Relaxed structures: R-3m TlBiS2(10-14) on Pm-3m RbAu(110)

2 cells of TlBiS2(10-14) on 3 of RbAu(110), with [1-210] along [001]; the film is strained by −1.3% and −1.8% in the plane and +0.7% along its normal. The learned potential PET-MAD placed the film on the substrate, for up to three pairs of terminations. DFT then relaxed up to 6 Å on each side of the interface, with the rest of the substrate held and the rest of the film rigid, and the same atoms of each slab alone.

The interface (24 Au, 16 Bi, 24 Rb, 32 S and 16 Tl atoms), relaxed in r2SCAN+rVV10:
112
Lattice="4.0465 0 0 0 17.1679 0 0 0 57.6" pbc="T T F"
Rb 4.043 2.87 6.609
Rb 4.043 8.593 6.609
Rb 4.043 14.315 6.609
Au 2.016 0.012 6.79
Au 2.016 5.735 6.79
Au 2.016 11.458 6.79
Rb 4.043 0.004 9.541
Au 2.021 2.867 9.461
Rb 4.043 5.726 9.541
Au 2.021 8.589 9.461
Rb 4.043 11.449 9.541
Au 2.021 14.312 9.461
Au 2.023 0 12.346
Rb 0 2.861 12.346
Au 2.023 5.723 12.346
Rb 0 8.584 12.346
Au 2.023 11.445 12.346
Rb 0 14.307 12.346
Rb 0 0 15.207
Au 2.023 2.861 15.207
Rb 0 5.723 15.207
Au 2.023 8.584 15.207
Rb 0 11.445 15.207
Au 2.023 14.307 15.207
Au 2.023 0 18.068
Rb 0 2.861 18.068
Au 2.023 5.723 18.068
Rb 0 8.584 18.068
Au 2.023 11.445 18.068
Rb 0 14.307 18.068
Rb 0 0 20.93
Au 2.023 2.861 20.93
Rb 0 5.723 20.93
Au 2.023 8.584 20.93
Rb 0 11.445 20.93
Au 2.023 14.307 20.93
Rb 0.012 2.836 23.736
Au 2.035 17.164 23.733
Au 2.037 5.635 23.778
Rb 0.013 8.543 23.769
Au 2.038 11.406 23.823
Rb 0.012 14.268 23.778
Rb 0.023 0.007 26.516
Au 2.05 2.908 26.629
Rb 0.026 5.741 26.591
Au 2.048 8.527 26.587
Au 2.046 14.315 26.626
Rb 0.028 11.41 26.658
Tl 2.075 15.634 29.346
Tl 2.076 7.39 29.429
S 0.06 0.992 29.592
Bi 2.078 2.86 29.55
S 0.061 4.923 29.75
S 0.054 9.646 29.674
S 0.055 13.502 29.841
Bi 2.073 11.474 29.884
S 2.083 2.965 32.352
Bi 0.061 4.913 32.479
S 2.081 11.547 32.452
Tl 0.06 0.67 32.563
Bi 0.058 13.591 32.586
S 2.083 6.861 32.7
Tl 0.059 9.111 32.695
S 2.082 15.46 32.696
S 0.06 4.799 35.438
S 0.06 13.383 35.438
Tl 2.083 2.449 35.6
Bi 2.083 6.74 35.598
Tl 2.083 11.033 35.6
Bi 2.083 15.324 35.598
S 0.06 0.093 35.757
S 0.06 8.677 35.757
S 2.084 6.687 38.444
S 2.084 15.271 38.444
Bi 0.059 0.044 38.605
Tl 0.059 4.337 38.606
Bi 0.059 8.627 38.605
Tl 0.059 12.921 38.606
S 2.083 1.981 38.763
S 2.083 10.565 38.763
S 0.06 8.575 41.45
S 0.06 17.159 41.45
Bi 2.083 1.931 41.611
Tl 2.083 6.225 41.613
Bi 2.083 10.515 41.611
Tl 2.083 14.809 41.613
S 0.06 3.869 41.77
S 0.06 12.453 41.77
S 2.084 1.879 44.457
S 2.084 10.463 44.457
Bi 0.059 3.819 44.618
Tl 0.059 8.112 44.619
Bi 0.059 12.403 44.618
Tl 0.059 16.696 44.619
S 2.083 5.756 44.776
S 2.083 14.34 44.776
Tl 2.09 1.354 47.591
S 0.067 3.681 47.552
Tl 2.09 9.938 47.591
S 0.067 12.265 47.552
Bi 2.087 5.568 47.739
Bi 2.087 14.152 47.739
S 0.064 7.592 47.898
S 0.064 16.176 47.898
S 2.074 5.616 50.42
S 2.074 14.2 50.42
Bi 0.05 7.691 50.497
Bi 0.05 16.275 50.497
S 2.075 0.931 50.582
S 2.075 9.515 50.582
Tl 0.056 3.315 50.969
Tl 0.056 11.899 50.969

The strained slab of R-3m TlBiS2(10-14) alone (16 Bi, 32 S and 16 Tl atoms), relaxed in r2SCAN+rVV10:
64
Lattice="4.0465 0 0 0 17.1679 0 0 0 35.84" pbc="T T F"
Tl 2.093 7.253 7.259
Tl 2.093 15.838 7.259
S 0.069 1.048 7.472
Bi 2.092 2.882 7.545
S 0.069 9.631 7.473
Bi 2.092 11.466 7.545
S 0.069 4.952 7.623
S 0.069 13.537 7.623
S 2.092 2.994 10.153
S 2.092 11.577 10.153
Bi 0.069 5 10.303
Bi 0.069 13.584 10.303
Tl 0.069 0.638 10.452
S 2.092 6.906 10.481
Tl 0.069 9.221 10.452
S 2.092 15.491 10.481
S 0.068 4.814 13.252
S 0.068 13.398 13.252
Tl 2.091 2.464 13.415
Bi 2.091 6.755 13.413
Tl 2.091 11.048 13.415
Bi 2.091 15.339 13.413
S 0.067 0.108 13.572
S 0.067 8.692 13.572
S 2.091 6.702 16.259
S 2.091 15.286 16.259
Bi 0.067 0.059 16.42
Tl 0.067 4.352 16.421
Bi 0.067 8.643 16.42
Tl 0.067 12.936 16.421
S 2.091 1.996 16.578
S 2.091 10.58 16.578
S 0.068 0.006 19.265
S 0.068 8.59 19.265
Bi 2.091 1.946 19.426
Tl 2.091 6.24 19.427
Bi 2.091 10.531 19.426
Tl 2.091 14.824 19.427
S 0.067 3.884 19.584
S 0.067 12.468 19.584
S 2.091 1.894 22.272
S 2.091 10.478 22.272
Bi 0.067 3.834 22.433
Tl 0.067 8.127 22.434
Bi 0.067 12.418 22.433
Tl 0.067 16.712 22.434
S 2.091 5.772 22.591
S 2.091 14.356 22.591
Tl 2.098 1.369 25.406
S 0.074 3.696 25.367
Tl 2.098 9.953 25.406
S 0.074 12.28 25.367
Bi 2.095 5.583 25.554
Bi 2.095 14.167 25.554
S 0.072 7.608 25.712
S 0.072 16.192 25.712
S 2.082 5.631 28.235
S 2.082 14.215 28.235
Bi 0.058 7.706 28.312
Bi 0.058 16.29 28.312
S 2.083 0.946 28.397
S 2.083 9.53 28.397
Tl 0.064 3.331 28.784
Tl 0.064 11.914 28.784
